Relaxed surfaces of Zr4CuO2 (Cmcm)

Miller indices refer to the conventional cell with roughly a = 3.4 Å, b = 11.1 Å, c = 11.4 Å. A slab's termination, or an adsorbate's site, needn't be the most stable one. Unless it was free, the lattice is the bulk crystal's, which may come from another functional.

A (001) slab (2 Cu, 4 O and 8 Zr atoms), relaxed in r2SCAN with the first 7 atoms held:
14
Lattice="3.3948 0 0 1.6974 5.5042 0 0 0 25.6345" pbc="T T F"
Zr 1.697 5.39 6.537
O 1.697 1.333 6.855
Zr 3.395 2.783 7.318
Cu 1.697 4.094 9.049
Zr 1.697 0.718 9.084
Zr 3.395 2.892 10.706
O 1.697 1.374 11.207
Zr 3.395 0.005 11.899
O 3.395 4.135 12.667
Zr 1.697 2.608 13.147
Cu 3.395 1.193 14.652
Zr 3.395 4.715 14.811
Zr 1.697 2.547 16.278
O 3.395 3.588 16.711

A (001) slab with F added as an adsorbate (6 Cu, 1 F, 12 O and 24 Zr atoms), relaxed in r2SCAN with the first 21 atoms held:
43
Lattice="5.0922 5.5042 0 -5.0922 5.5042 0 0 0 25.6345" pbc="T T F"
O 0 3.588 6.42
O -1.697 9.093 6.42
O 1.697 9.093 6.42
Zr -1.697 2.549 6.852
Zr 1.697 2.549 6.852
Zr 0 8.053 6.852
Zr -3.395 4.713 8.322
Zr 0 4.713 8.322
Zr 3.395 4.713 8.322
Cu 0 1.194 8.477
Cu -1.697 6.698 8.477
Cu 1.697 6.698 8.477
Zr -1.697 2.612 9.985
Zr 1.697 2.612 9.985
Zr 0 8.117 9.985
O -3.395 4.13 10.485
O 0 4.13 10.485
O 3.395 4.13 10.485
Zr 0 0 11.207
Zr -1.697 5.504 11.207
Zr 1.697 5.504 11.207
O -3.395 6.877 11.916
O 0.003 6.874 11.917
O 3.391 6.874 11.917
Zr -0.008 2.877 12.433
Zr -1.69 8.381 12.433
Zr 1.697 8.385 12.436
Zr 0.029 6.21 14.037
Zr 3.365 6.21 14.037
Cu -1.703 4.1 14.092
Cu 1.697 4.076 14.077
Zr -3.395 6.223 14.051
Cu 0.004 9.604 14.092
Zr 0.004 2.79 15.803
Zr 1.697 8.24 15.773
Zr -1.703 8.294 15.803
O -3.396 6.837 16.241
O -0.032 6.822 16.298
O 3.425 6.821 16.298
Zr -1.66 5.378 16.602
Zr 1.697 5.395 16.612
Zr -0.039 10.882 16.602
F -3.396 4.387 17.583
